Relaxed point defects in Sc2HfHgS6 (Imma)

Each is one defect in a periodic cell, named by the atoms that it adds and removes. Nearby atoms may have rearranged, and its site needn't be the most stable one. Unless it was free, the lattice is the bulk crystal's, which may come from another functional.

S in place of one Hg atom (Hf8Hg7S49Sc16, charge +1, atomic moments summing to 0.7 μB), loosely relaxed in r2SCAN:
80
Lattice="-7.5551 -7.5829 0 7.5551 -7.5829 0 -3.7776 -3.7914 16.044" pbc="T T T"
Sc 0.007 -11.38 0.009
Sc 0.009 -7.572 0.021
Sc 7.542 -7.588 0.001
Sc -0.013 -3.809 0.016
S -1.772 -13.264 0.071
S 1.766 -13.285 0.072
S -1.773 -5.702 0.079
S 1.767 -5.679 0.08
Hf -1.984 -13.255 2.486
Hf -5.576 -5.712 2.485
Hf -1.989 -5.714 2.5
Hf 1.985 -5.669 2.5
S -0.014 -14.968 2.589
S 0.009 -11.581 2.593
S 0.009 -7.382 2.598
S 3.775 -7.424 2.636
S -3.78 -3.959 2.635
S -0.015 -4 2.595
S -3.779 -11.5 2.682
S -3.782 -7.467 2.684
Hg -7.483 -9.479 3.991
Hg -0.069 -9.489 3.995
S -2.005 -13.258 5.136
S -5.549 -5.697 5.137
S -2.013 -5.701 5.144
S 2.01 -5.677 5.144
Sc 3.783 -7.539 5.188
Sc -3.779 -3.834 5.189
Sc -3.776 -11.392 5.259
S 2.074 -9.475 5.337
S 5.484 -9.479 5.337
Sc -3.784 -7.57 5.261
S -5.499 -9.484 5.491
S -2.059 -9.478 5.489
Hg 0.001 -13.262 6.702
Hg -0.002 -5.676 6.702
S 3.779 -11.241 7.796
Sc 1.912 -9.47 7.835
Sc 5.648 -9.473 7.835
S 3.781 -7.705 7.796
S -3.774 -11.215 7.894
S -3.779 -7.735 7.894
Sc -5.688 -9.477 8.069
Sc -1.862 -9.471 8.067
S -7.603 -11.221 8.243
S 0.051 -11.217 8.239
S -7.598 -7.729 8.231
S 0.048 -7.727 8.236
Hg -3.783 -13.271 9.332
Hg -3.777 -5.673 9.329
S -1.997 -17.063 10.503
S 2.006 -9.479 10.508
S -5.923 -9.477 10.66
S -1.63 -9.477 10.66
Sc 0.014 -15.077 10.844
Sc -0.017 -7.49 10.85
S -5.783 -13.262 10.927
S -1.777 -13.266 10.922
S 1.773 -13.275 10.921
Sc -7.544 -11.458 10.858
Sc -0.017 -11.465 10.852
S -1.776 -5.69 10.926
S 3.778 -9.43 11.571
Hg -3.776 -9.483 12.048
S -0.011 -15.026 13.384
S -7.568 -11.51 13.396
S 0.012 -11.511 13.389
S 0.009 -7.442 13.389
S -3.779 -14.901 13.494
S -3.777 -11.559 13.467
S -3.778 -7.401 13.464
S -3.78 -4.052 13.489
Hf -5.74 -13.275 13.606
Hf -1.817 -13.276 13.601
Hf 1.825 -13.261 13.6
Hf -1.828 -5.677 13.607
S -5.546 -13.263 16.015
S -1.994 -13.264 16.01
S -5.565 -5.703 16.01
S -2.009 -5.703 16.016

S in place of one Sc atom (Hf8Hg8S49Sc15, charge -1), relaxed in r2SCAN:
80
Lattice="-7.5551 -7.5829 0 7.5551 -7.5829 0 -3.7776 -3.7914 16.044" pbc="T T T"
Sc -0.056 -7.594 -0.001
Sc 0.07 -3.781 0
S 1.801 -13.181 0.138
S 1.741 -5.73 0.064
S -1.768 -5.646 0.076
S 6.532 -7.546 0.417
Hf -1.883 -13.59 2.493
S -0.067 -11.614 2.536
Hf -1.997 -5.697 2.509
Hf 2.029 -5.737 2.49
Hf -5.586 -5.645 2.495
S -3.688 -11.673 2.633
S -0.009 -7.406 2.583
S 0.029 -4.028 2.573
S 3.74 -7.57 2.702
S -3.767 -7.427 2.691
S -3.725 -3.905 2.711
S 0.177 -14.822 3.185
Hg -0.004 -9.544 3.979
Hg 0.044 -2.014 3.989
S -2.061 -13.278 5.143
S -1.98 -5.678 5.14
S 2.022 -5.679 5.117
Sc -3.764 -11.384 5.185
S -5.426 -5.58 5.244
Sc 3.764 -7.577 5.302
Sc -3.771 -7.532 5.257
Sc -3.708 -3.763 5.274
S -2.057 -9.467 5.427
S 2.053 -9.48 5.44
S -5.46 -9.478 5.457
S 5.541 -9.435 5.473
Hg 0.011 -13.325 6.578
Hg 0.028 -5.676 6.684
S -3.773 -11.241 7.836
S 3.806 -11.199 7.897
S -3.772 -7.726 7.869
S 3.767 -7.724 7.886
Sc -9.424 -9.457 8.036
Sc -5.657 -9.485 8.02
Sc -1.888 -9.484 7.997
Sc 1.877 -9.488 8.014
S -0.012 -11.243 8.13
S -7.547 -11.235 8.199
S -7.534 -7.709 8.188
S 0 -7.724 8.174
Hg -3.682 -5.68 9.34
Hg -3.8 -13.236 9.36
S -9.255 -9.462 10.618
S -5.839 -9.478 10.604
S -1.74 -9.468 10.586
S 1.706 -9.477 10.587
Sc -0.03 -11.372 10.705
Sc 0.006 -15.146 10.791
S 1.751 -13.249 10.817
Sc -7.56 -11.394 10.826
Sc -0.005 -7.563 10.792
S -5.796 -13.273 10.914
S -1.767 -13.273 10.89
S -1.746 -5.697 10.927
Hg -3.787 -9.47 12.047
Hg 3.77 -9.548 12.019
S -0.018 -11.456 13.29
S -3.748 -14.973 13.427
S 0.051 -14.945 13.373
Hf 1.837 -13.129 13.36
S -7.544 -11.538 13.397
S -0.008 -7.46 13.355
S -3.766 -4.009 13.424
Hf -5.782 -13.317 13.547
Hf -1.797 -13.245 13.51
S -3.804 -11.576 13.451
S -3.835 -7.366 13.469
Hf -1.852 -5.67 13.64
S -2.001 -13.225 15.938
Sc -3.64 -15.176 16.021
S -5.528 -13.347 15.968
S 1.734 -13.112 15.952
S 1.806 -9.539 16.008
S -2.007 -5.81 15.984

S in place of one Sc atom (Hf8Hg8S49Sc15, charge -3), loosely relaxed in r2SCAN:
80
Lattice="-7.5551 -7.5829 0 7.5551 -7.5829 0 -3.7776 -3.7914 16.044" pbc="T T T"
Sc 0.026 -15.114 -0.001
S -1.738 -13.226 0.047
S 1.792 -13.229 0.043
Sc 0.001 -7.549 0.02
S 1.761 -5.655 0.04
Sc -0.001 -3.776 0.016
S -1.76 -5.658 0.101
S 0.038 -14.901 2.546
Hf -1.961 -13.238 2.489
Hf 2.016 -5.65 2.483
Hf -5.52 -5.62 2.489
S -3.751 -11.471 2.64
S 0.03 -11.517 2.561
S 0.028 -7.357 2.594
S 3.801 -7.374 2.603
Hf -1.951 -5.611 2.552
S 0.038 -3.95 2.572
S -3.733 -7.393 2.658
S -3.734 -3.899 2.707
Hg 0.046 -9.461 4.076
Hg -7.544 -9.406 4.065
S -5.562 -5.673 5.045
S -1.97 -13.191 5.092
S 2.019 -5.623 5.061
Sc -3.761 -11.364 5.25
S 5.444 -9.367 5.162
Sc -3.765 -7.487 5.237
S -1.949 -5.667 5.178
Sc 3.824 -7.525 5.277
S 2.099 -9.473 5.449
S -5.457 -9.431 5.391
S -2.06 -9.427 5.412
Sc -3.68 -3.753 5.462
Hg 0.028 -13.38 6.725
Hg 0.155 -5.694 6.795
S 3.065 -12 7.812
S -3.783 -11.174 7.83
S -3.787 -7.8 7.83
S 3.644 -7.529 7.754
S 4.381 -10.448 7.894
Sc 2.053 -9.557 8.039
Sc -5.783 -9.483 7.991
Sc -1.876 -9.486 8.006
S -0.089 -11.235 8.196
S 0.036 -7.776 8.204
S -7.546 -7.71 8.231
S -7.451 -11.305 8.254
Hg -3.8 -13.25 9.287
Hg -3.732 -6.126 9.65
S 1.737 -9.508 10.643
S -5.812 -9.43 10.602
S -1.702 -9.438 10.624
Sc -0.041 -15.141 10.741
Sc -7.521 -11.34 10.746
Sc -0.027 -11.388 10.764
S -9.151 -9.474 10.759
Sc 0.065 -7.562 10.778
S -1.802 -13.23 10.932
S -5.762 -13.268 10.97
S 1.735 -13.25 10.993
S -1.711 -5.687 10.955
Hg -3.692 -17.056 11.945
Hg -3.77 -9.471 12.027
S -0.011 -14.986 13.424
S -7.547 -11.521 13.414
S -0.013 -11.488 13.382
S 0.005 -7.435 13.396
S -3.773 -14.951 13.467
Hf -1.797 -13.261 13.544
S -3.786 -11.543 13.481
S -3.782 -7.361 13.472
S -3.77 -3.985 13.47
Hf -5.765 -13.263 13.557
Hf 1.768 -13.243 13.583
Hf -1.78 -5.661 13.586
Sc -3.75 -15.134 16.039
S -5.524 -13.247 15.991
S -2.004 -13.225 15.977
S -2.002 -5.669 16.002
S -5.522 -5.647 16.005

S in place of one Sc atom (Hf8Hg8S49Sc15, charge -2, atomic moments summing to 0.7 μB), loosely relaxed in r2SCAN:
80
Lattice="-7.5551 -7.5829 0 7.5551 -7.5829 0 -3.7776 -3.7914 16.044" pbc="T T T"
Sc 0.017 -15.136 0.002
Sc 0.024 -11.348 -0.001
Sc 0.001 -7.555 0.016
S 1.756 -5.654 0.047
Sc -0.005 -3.773 0.015
S -1.742 -13.24 0.055
S 1.785 -13.247 0.055
S -1.769 -5.661 0.097
Hf -1.967 -13.241 2.489
Hf -5.544 -5.65 2.49
Hf -1.957 -5.629 2.533
Hf 2 -5.64 2.48
S 0.02 -14.924 2.562
S -3.755 -11.476 2.644
S 0.022 -11.537 2.569
S 3.778 -7.377 2.61
S 0.015 -7.347 2.594
S 0.014 -3.947 2.58
S -3.746 -7.403 2.667
S -3.767 -3.909 2.677
Hg -0.007 -9.462 4.03
Hg -7.504 -9.417 4.075
S -1.977 -13.217 5.101
S 5.405 -9.391 5.102
S -5.565 -5.669 5.072
S 1.996 -5.618 5.062
Sc -3.758 -11.375 5.249
Sc -3.763 -7.495 5.244
S -1.986 -5.638 5.17
Sc 3.79 -11.332 5.332
Sc 3.78 -7.495 5.251
S -5.455 -9.44 5.42
S -2.066 -9.436 5.426
S 2.054 -9.444 5.414
Hg 0.028 -13.372 6.753
Hg 0.092 -5.676 6.769
S 4.493 -10.254 7.704
S -3.772 -11.193 7.837
S -3.781 -7.789 7.842
S 3.603 -7.496 7.762
S 3.243 -11.838 7.874
Sc -5.777 -9.488 8.019
Sc -1.868 -9.491 8.02
Sc 2.001 -9.486 7.992
S -0.032 -11.227 8.184
S 0.021 -7.763 8.195
S -7.564 -7.731 8.226
S -7.45 -11.318 8.264
Hg -3.755 -13.211 9.357
Hg -3.72 -6.121 9.657
S -5.809 -9.451 10.618
S -1.683 -9.457 10.624
S 1.777 -9.504 10.606
S -9.184 -9.5 10.719
Sc -0.044 -15.174 10.75
Sc -7.529 -11.353 10.766
Sc 0.015 -11.384 10.78
Sc 0.083 -7.576 10.801
S -1.769 -13.233 10.941
S -5.752 -13.274 10.978
S 1.746 -13.275 10.986
S -1.697 -5.714 10.975
Hg -3.682 -17.062 12
Hg -3.754 -9.474 12.031
S -0.011 -14.996 13.423
S -7.541 -11.529 13.424
S 0.006 -11.495 13.388
S 0.025 -7.448 13.41
S -3.763 -14.954 13.478
S -3.78 -11.55 13.484
S -3.776 -7.374 13.478
S -3.763 -4.001 13.478
Hf -5.756 -13.267 13.568
Hf -1.788 -13.259 13.559
Hf 1.778 -13.261 13.583
Hf -1.77 -5.678 13.595
S -5.521 -13.254 16.003
S -2.003 -13.23 15.991
S -5.534 -5.658 16.008
S -2.003 -5.679 16.014

S in place of one Hf atom (Hf7Hg8S49Sc16, charge -2), relaxed in r2SCAN:
80
Lattice="-7.5551 -7.5829 0 7.5551 -7.5829 0 -3.7776 -3.7914 16.044" pbc="T T T"
Sc 0.007 -3.854 0.002
S -1.694 -13.293 0.062
Sc 0.026 -11.395 0.102
Sc -0.033 -7.578 0.05
S 1.765 -5.739 0.056
Sc -0.025 -0.084 0.119
S -4.84 -5.877 1.898
Hf -2.215 -5.512 2.426
Hf -1.906 -13.277 2.523
S -3.778 -7.572 2.545
Hf 1.999 -5.726 2.506
S -0.162 -15.038 2.592
S -0.105 -11.55 2.569
S -0.085 -7.306 2.587
S 0.015 -4.051 2.559
S -3.822 -11.528 2.66
S 3.75 -7.449 2.696
S -3.321 -3.422 2.867
Hg -0.01 -9.467 3.901
Hg -0.127 -1.954 3.918
S -2.081 -5.734 5.085
S 2.014 -5.683 5.147
S -2.045 -13.242 5.171
Sc -3.802 -11.358 5.21
Sc 3.805 -11.341 5.229
S -5.469 -5.627 5.159
Sc 3.779 -7.571 5.258
Sc -3.902 -7.524 5.282
S -5.577 -9.49 5.444
S -2.105 -9.435 5.407
S 2.013 -9.441 5.459
S 5.542 -9.403 5.593
Hg 0.103 -13.291 6.574
Hg -0.063 -5.681 6.587
S -3.802 -11.227 7.852
S 3.775 -11.191 7.917
S -3.808 -7.746 7.884
S 3.738 -7.719 7.9
Sc -5.713 -9.492 8.001
Sc -1.9 -9.486 7.968
Sc 1.853 -9.483 8.002
Sc -1.905 -17.035 8.092
S -7.586 -11.264 8.201
S -0.031 -11.249 8.186
S -7.564 -7.697 8.222
S -0.032 -7.704 8.183
Hg -3.791 -5.678 9.326
Hg -3.774 -13.243 9.35
S -5.853 -9.496 10.609
S -1.726 -9.484 10.585
S 1.688 -9.482 10.614
S -9.254 -9.482 10.681
Sc 0.005 -15.146 10.793
Sc -7.557 -11.413 10.795
Sc -0.02 -11.402 10.777
Sc -0.018 -7.565 10.778
S -5.791 -13.289 10.918
S -1.776 -13.279 10.932
S 1.761 -13.266 10.909
S -1.777 -5.693 10.917
Hg -3.779 -9.521 12.011
Hg 3.741 -9.509 12.026
S 0.003 -15.025 13.378
S -7.542 -11.565 13.381
S -0.001 -11.53 13.377
S -0.001 -7.466 13.37
S -3.775 -7.405 13.434
S -3.751 -15.014 13.505
Hf 1.807 -13.274 13.543
S -3.781 -11.598 13.468
S -3.766 -3.996 13.505
Hf -5.744 -13.314 13.555
Hf -1.798 -13.285 13.577
Hf -1.803 -5.715 13.558
S -5.55 -5.747 15.946
S -5.538 -13.307 15.965
S -2.003 -13.285 15.992
S -9.359 -9.699 15.996
S -5.551 -9.473 16.039
S -2.002 -5.749 15.974

S in place of one Hf atom (Hf7Hg8S49Sc16, charge -1, atomic moments summing to 0.7 μB), loosely relaxed in r2SCAN:
80
Lattice="-7.5551 -7.5829 0 7.5551 -7.5829 0 -3.7776 -3.7914 16.044" pbc="T T T"
S -1.712 -13.281 0.045
Sc -0.01 -7.565 0.034
Sc -0.029 -11.338 0.086
S -5.613 -5.816 0.076
S -1.754 -5.664 0.07
S 1.781 -5.723 0.057
Sc -0.07 -0.096 0.066
S -5.248 -5.898 2.068
Hf -1.935 -13.275 2.499
S -3.809 -7.371 2.489
Hf 2.013 -5.733 2.503
Hf -1.968 -5.491 2.517
S -0.221 -15.078 2.553
S -0.126 -11.554 2.557
S -0.031 -7.355 2.599
S 0.086 -3.982 2.574
S -3.813 -11.53 2.659
S 3.75 -7.47 2.681
S -3.486 -3.658 2.74
Hg 0.002 -9.521 3.962
Hg -0.053 -1.883 4.019
S -2.031 -5.72 5.124
S 2.022 -5.687 5.14
S -2.031 -13.268 5.15
Sc -3.775 -11.383 5.216
Sc 3.776 -7.577 5.244
S -5.482 -5.662 5.168
Sc -3.786 -3.811 5.228
Sc -3.865 -7.52 5.272
S -5.522 -9.485 5.436
S -2.097 -9.44 5.405
S 2.033 -9.467 5.452
S 5.497 -9.468 5.516
Hg 0.073 -13.28 6.597
Hg -0.004 -5.705 6.645
S -3.792 -11.236 7.849
S 3.782 -11.216 7.892
S -3.79 -7.74 7.869
S 3.753 -7.728 7.877
Sc -5.692 -9.488 8.011
Sc -1.896 -9.493 7.979
Sc 1.869 -9.495 8.011
Sc -1.897 -17.051 8.052
S -7.569 -11.256 8.192
S -0.021 -11.255 8.185
S -7.562 -7.711 8.201
S -0.016 -7.724 8.19
Hg -3.77 -13.262 9.344
Hg -3.78 -5.685 9.335
S -9.264 -9.484 10.644
S -5.848 -9.488 10.604
S -1.716 -9.485 10.587
S 1.697 -9.49 10.613
Sc -0.004 -15.149 10.787
Sc -7.556 -11.405 10.79
Sc -0.016 -11.407 10.783
Sc -0.005 -7.568 10.79
S -5.787 -13.28 10.916
S -1.778 -13.28 10.929
S 1.762 -13.277 10.905
S -1.769 -5.693 10.914
Hg -3.772 -9.51 11.997
Hg 3.753 -9.489 12.022
S -0.006 -15.037 13.378
S -7.55 -11.529 13.38
S 0.005 -11.536 13.379
S -3.763 -7.402 13.434
S 0.003 -7.45 13.378
S -3.766 -14.997 13.503
Hf -5.754 -13.283 13.544
Hf 1.797 -13.293 13.524
S -3.775 -11.584 13.464
Hf -1.795 -5.696 13.545
S -3.775 -3.995 13.485
Hf -1.799 -13.281 13.569
S -5.558 -5.758 15.94
S -5.558 -13.257 15.966
S -2.011 -13.282 15.99
Sc -3.742 -7.623 16.027
S -2.008 -5.706 15.969

Hg in place of one S atom (Hf8Hg9S47Sc16, charge +2), relaxed in r2SCAN:
80
Lattice="-7.5551 -7.5829 0 7.5551 -7.5829 0 -3.7776 -3.7914 16.044" pbc="T T T"
S -1.623 -13.269 0.029
S 1.751 -5.685 0.034
S -1.823 -5.689 0.085
S 0.077 -14.953 2.531
Hf -1.957 -13.272 2.464
S 0.078 -11.591 2.532
Hf -1.963 -5.689 2.545
Hf 2.007 -5.688 2.468
S -3.739 -11.524 2.61
S 0.01 -7.385 2.565
S 3.815 -7.437 2.609
S 0.009 -3.992 2.566
S -3.802 -7.425 2.691
S -3.803 -3.954 2.692
Hf -5.552 -5.689 2.882
Hg -7.497 -9.477 3.998
Hg 0.06 -9.483 3.995
S -1.981 -13.273 5.066
S -1.971 -5.687 5.141
S 2.04 -5.688 5.084
Sc -3.759 -11.393 5.217
Sc 3.796 -7.569 5.215
Sc -3.688 -7.606 5.307
S -5.511 -5.693 5.279
Sc -3.695 -3.774 5.308
S -5.451 -9.472 5.427
S -2.01 -9.505 5.42
S 2.102 -9.487 5.431
S 5.542 -9.458 5.422
Hg 0.065 -5.693 6.679
Hg -0.169 -13.263 6.774
S -3.755 -11.248 7.828
S 3.798 -7.701 7.826
S 3.798 -11.225 7.875
S -3.757 -7.738 7.873
Sc -9.43 -9.464 8.024
Sc -5.649 -9.504 8.013
Sc -1.864 -9.49 8.023
Sc 1.914 -9.452 8.018
S -7.554 -11.236 8.172
S 0.034 -11.225 8.189
S -7.532 -7.732 8.184
S 0.014 -7.717 8.179
Hg -3.776 -13.266 9.349
Hg -3.774 -5.692 9.36
S -9.299 -9.476 10.61
S -5.862 -9.483 10.593
S -1.702 -9.478 10.598
S 1.708 -9.474 10.6
Sc -0.026 -15.163 10.776
Sc -7.584 -11.38 10.763
Sc -0.001 -11.392 10.796
Sc -0.001 -7.559 10.785
S -1.774 -13.269 10.907
S 1.753 -13.291 10.913
S -5.801 -13.248 10.908
S -1.777 -5.688 10.911
Hg -3.782 -9.477 11.958
Hg 3.741 -9.477 12.026
S -0.051 -15.047 13.387
S -7.606 -11.493 13.382
S -3.795 -11.548 13.442
S -0.001 -11.538 13.38
S -3.795 -7.408 13.444
S -0.001 -7.418 13.377
S -3.801 -14.962 13.484
Hf 1.764 -13.313 13.492
Hf -5.793 -13.226 13.488
Hf -1.835 -13.243 13.518
Hf -1.832 -5.712 13.519
S -3.802 -3.995 13.481
Hg -8.844 -9.473 15.793
Sc -3.937 -14.964 16.034
S -2.045 -13.283 15.965
S -5.623 -13.19 15.962
Sc -3.786 -11.34 16.023
Sc -3.789 -7.616 16.026
S -5.622 -5.763 15.966
S -2.046 -5.673 15.966
Sc -3.936 -3.989 16.03

Hg in place of one Hf atom (Hf7Hg9S48Sc16, charge -2), relaxed in r2SCAN:
80
Lattice="-7.5551 -7.5829 0 7.5551 -7.5829 0 -3.7776 -3.7914 16.044" pbc="T T T"
Sc -0.089 -11.385 0.022
Sc 7.46 -7.564 0.022
S -1.861 -13.265 0.09
Sc 0.001 -7.57 0.068
S 1.768 -5.685 0.088
Sc -0.002 -3.8 0.072
S -1.742 -5.687 0.153
Hg -4.857 -5.685 1.61
S -0.08 -14.977 2.528
Hf -1.909 -13.268 2.536
S -0.087 -11.554 2.526
Hf 2.032 -5.689 2.526
S 0.089 -7.383 2.643
Hf -1.929 -5.689 2.639
S 0.09 -3.994 2.646
S -3.781 -11.51 2.71
S -3.495 -7.59 2.725
S 3.778 -7.449 2.71
S -3.495 -3.787 2.728
Hg -0.016 -9.575 3.972
Hg -7.577 -9.381 3.962
S -5.475 -5.689 5.114
S -2.011 -13.272 5.191
Sc -3.81 -7.552 5.241
S -2.005 -5.692 5.234
S 2.051 -5.69 5.175
Sc -3.808 -3.831 5.245
Sc -3.759 -11.38 5.255
Sc 3.797 -7.581 5.254
S -5.519 -9.49 5.461
S -2.048 -9.477 5.491
S 2.037 -9.473 5.464
S 5.506 -9.485 5.486
Hg 0.152 -13.269 6.608
Hg 0.046 -5.693 6.689
S -3.801 -11.228 7.89
S 3.767 -11.221 7.9
S -3.787 -7.743 7.898
S 3.749 -7.734 7.89
Sc -5.692 -9.47 8.019
Sc -1.902 -9.488 8.031
Sc 1.862 -9.497 8.024
Sc 5.651 -9.474 8.026
S -0.024 -11.256 8.207
S -7.572 -11.236 8.207
S -7.58 -7.711 8.199
S -0.013 -7.724 8.216
Hg -3.802 -13.275 9.365
Hg -3.803 -5.691 9.357
S -9.298 -9.475 10.622
S -5.872 -9.48 10.622
S -1.723 -9.482 10.63
S 1.691 -9.482 10.625
Sc -0.031 -15.147 10.789
Sc -7.591 -11.393 10.797
Sc -0.016 -11.402 10.797
Sc -0.015 -7.561 10.808
S -5.827 -13.251 10.911
S -1.791 -13.265 10.924
S 1.733 -13.289 10.91
S -1.79 -5.697 10.924
Hg -3.802 -9.477 12.022
Hg 3.754 -9.48 12.056
S -0.048 -15.035 13.368
S -3.855 -14.927 13.424
S -7.604 -11.503 13.37
S -0.029 -11.541 13.386
S -0.028 -7.42 13.391
S -3.853 -4.031 13.425
S -3.794 -11.55 13.49
S -3.792 -7.407 13.494
Hf -1.839 -13.279 13.566
Hf 1.766 -13.304 13.559
Hf -5.789 -13.237 13.56
Hf -1.838 -5.679 13.568
S -2.227 -17.06 15.567
S -2.044 -13.294 15.979
S -5.591 -13.217 15.958
S -5.593 -5.736 15.957
S -2.049 -5.657 15.981

Sc in place of one S atom (Hf8Hg8S47Sc17, charge +1), loosely relaxed in r2SCAN:
80
Lattice="-7.5551 -7.5829 0 7.5551 -7.5829 0 -3.7776 -3.7914 16.044" pbc="T T T"
Sc -0.002 -7.545 0.01
Sc 0.013 -3.764 0.003
S -1.753 -13.234 0.06
S 1.804 -13.237 0.061
S 1.766 -5.652 0.065
S -1.771 -5.642 0.074
Hf -1.993 -13.232 2.484
Hf -5.577 -5.66 2.496
Hf -1.978 -5.673 2.497
Hf 1.971 -5.666 2.494
S -0.003 -14.93 2.551
S 0.007 -11.562 2.579
S -3.78 -7.43 2.615
S -0.009 -7.361 2.594
S -0.011 -3.977 2.58
S -3.792 -11.492 2.664
S 3.766 -7.418 2.656
S -3.782 -3.905 2.698
Hg 0.023 -9.472 4.024
Hg -7.514 -9.443 3.953
S -2.032 -13.285 5.126
S -5.533 -5.711 5.149
S 1.992 -5.681 5.141
Sc -3.784 -11.4 5.247
Sc -3.781 -7.615 5.16
Sc 3.735 -7.555 5.228
S -2.051 -5.692 5.159
Sc -3.811 -3.83 5.242
S 5.476 -9.487 5.35
S -5.534 -9.505 5.44
S -2.046 -9.51 5.415
S 2.05 -9.498 5.492
Hg -0.027 -13.27 6.679
Hg -0.018 -5.665 6.709
S -3.801 -7.943 7.729
Sc 5.677 -9.406 7.796
S -3.803 -11.237 7.861
S 3.797 -7.722 7.869
Sc -5.742 -9.553 8.023
Sc -1.846 -9.554 7.999
S 3.825 -11.107 8.064
Sc 1.878 -9.435 8.07
S 0.041 -11.248 8.223
S -0.012 -7.707 8.227
S -7.666 -11.209 8.294
S -7.595 -7.717 8.256
Hg -3.618 -5.999 9.055
Hg -3.677 -13.258 9.307
S -5.895 -9.414 10.636
S -1.736 -9.411 10.614
S 1.874 -9.506 10.705
Sc 0.169 -14.932 10.812
Sc 3.631 -11.357 10.767
Sc -0.042 -11.289 10.832
Sc 0.041 -7.576 10.812
S -5.734 -13.312 10.91
S -1.714 -13.251 10.924
S 1.82 -13.121 10.924
Sc -7.36 -11.472 10.885
S -1.738 -5.509 10.952
Hg -2.295 -16.626 11.611
Hg -3.801 -9.419 12.068
S -3.761 -3.89 13.341
S -3.706 -14.973 13.422
S 0.044 -14.973 13.36
S -7.475 -11.504 13.413
S -0.016 -11.44 13.417
S -0.013 -7.429 13.382
S -3.776 -11.545 13.455
S -3.783 -7.299 13.453
Hf -5.678 -13.321 13.567
Hf -1.813 -13.214 13.592
Hf 1.803 -13.166 13.61
Hf -1.766 -5.652 13.575
Sc -3.755 -18.88 16.022
Sc -3.742 -15.14 16.028
S -5.528 -13.266 15.975
S -1.989 -13.223 16.002
S -5.532 -5.616 15.996
S -2.006 -5.623 15.98

Sc in place of one S atom (Hf8Hg8S47Sc17, charge +3), loosely relaxed in r2SCAN:
80
Lattice="-7.5551 -7.5829 0 7.5551 -7.5829 0 -3.7776 -3.7914 16.044" pbc="T T T"
Sc -0.004 -7.557 0.003
S -1.748 -13.264 0.079
S 1.781 -13.271 0.07
Sc -0.059 -11.307 0.069
Sc 7.491 -7.641 0.051
S -1.797 -5.697 0.053
S 1.745 -5.683 0.05
Hf -2.022 -13.259 2.5
Hf -2.011 -5.701 2.49
Hf 1.956 -5.675 2.489
S -0.018 -14.96 2.589
S -0.007 -11.579 2.608
S -0.036 -7.385 2.574
S 3.739 -7.43 2.644
S -0.048 -3.995 2.56
S -3.806 -11.507 2.66
S -3.827 -7.451 2.665
Hf -5.584 -5.7 2.698
S -3.836 -3.949 2.657
Hg -7.485 -9.508 3.974
Hg -0.006 -9.448 4.041
S -2.058 -13.285 5.124
S -2.05 -5.681 5.122
S 1.965 -5.665 5.124
Sc -3.804 -11.39 5.245
Sc 3.733 -11.392 5.239
Sc 3.693 -7.55 5.211
S -5.58 -5.706 5.197
S 5.448 -9.469 5.276
Sc -3.774 -7.59 5.261
S -2.078 -9.49 5.445
S -5.523 -9.475 5.475
S 2.03 -9.487 5.476
Hg -0.128 -13.251 6.716
Hg -0.049 -5.708 6.669
Sc 5.643 -9.481 7.719
S -3.822 -11.219 7.873
S 3.791 -11.217 7.868
S -3.825 -7.744 7.872
S 3.793 -7.74 7.862
Sc -5.714 -9.489 8.039
Sc -1.902 -9.48 8.025
Sc 1.862 -9.471 8.078
S -7.653 -11.22 8.219
S -0.008 -11.24 8.21
S -7.649 -7.748 8.222
S -0.016 -7.712 8.207
Hg -3.649 -13.253 9.298
Hg -3.645 -5.711 9.298
S -5.982 -9.479 10.641
S -1.708 -9.476 10.63
S 1.843 -9.477 10.648
Sc 0.095 -14.976 10.736
Sc -7.461 -11.562 10.733
Hg -2.814 -17.051 10.823
Sc 0.073 -11.316 10.796
Sc 0.075 -7.636 10.792
S -5.726 -13.3 10.915
S -1.732 -13.245 10.932
S 1.828 -13.237 10.91
S -1.732 -5.71 10.931
Hg -3.828 -9.482 11.941
S -0.07 -15.102 13.332
S -7.627 -11.435 13.33
S -3.8 -11.592 13.43
S 0.028 -11.527 13.399
S -3.802 -7.364 13.423
S 0.029 -7.426 13.4
S -3.667 -3.843 13.447
S -3.666 -15.113 13.457
Hf -5.614 -13.417 13.529
Hf 1.943 -13.119 13.523
Hf -1.804 -13.207 13.576
Hf -1.803 -5.748 13.575
Sc -9.317 -9.474 13.717
S -5.582 -13.263 15.924
S -5.587 -5.69 15.918
S -2.016 -13.263 15.988
Sc -3.797 -7.615 16.035
S -2.028 -5.697 15.986
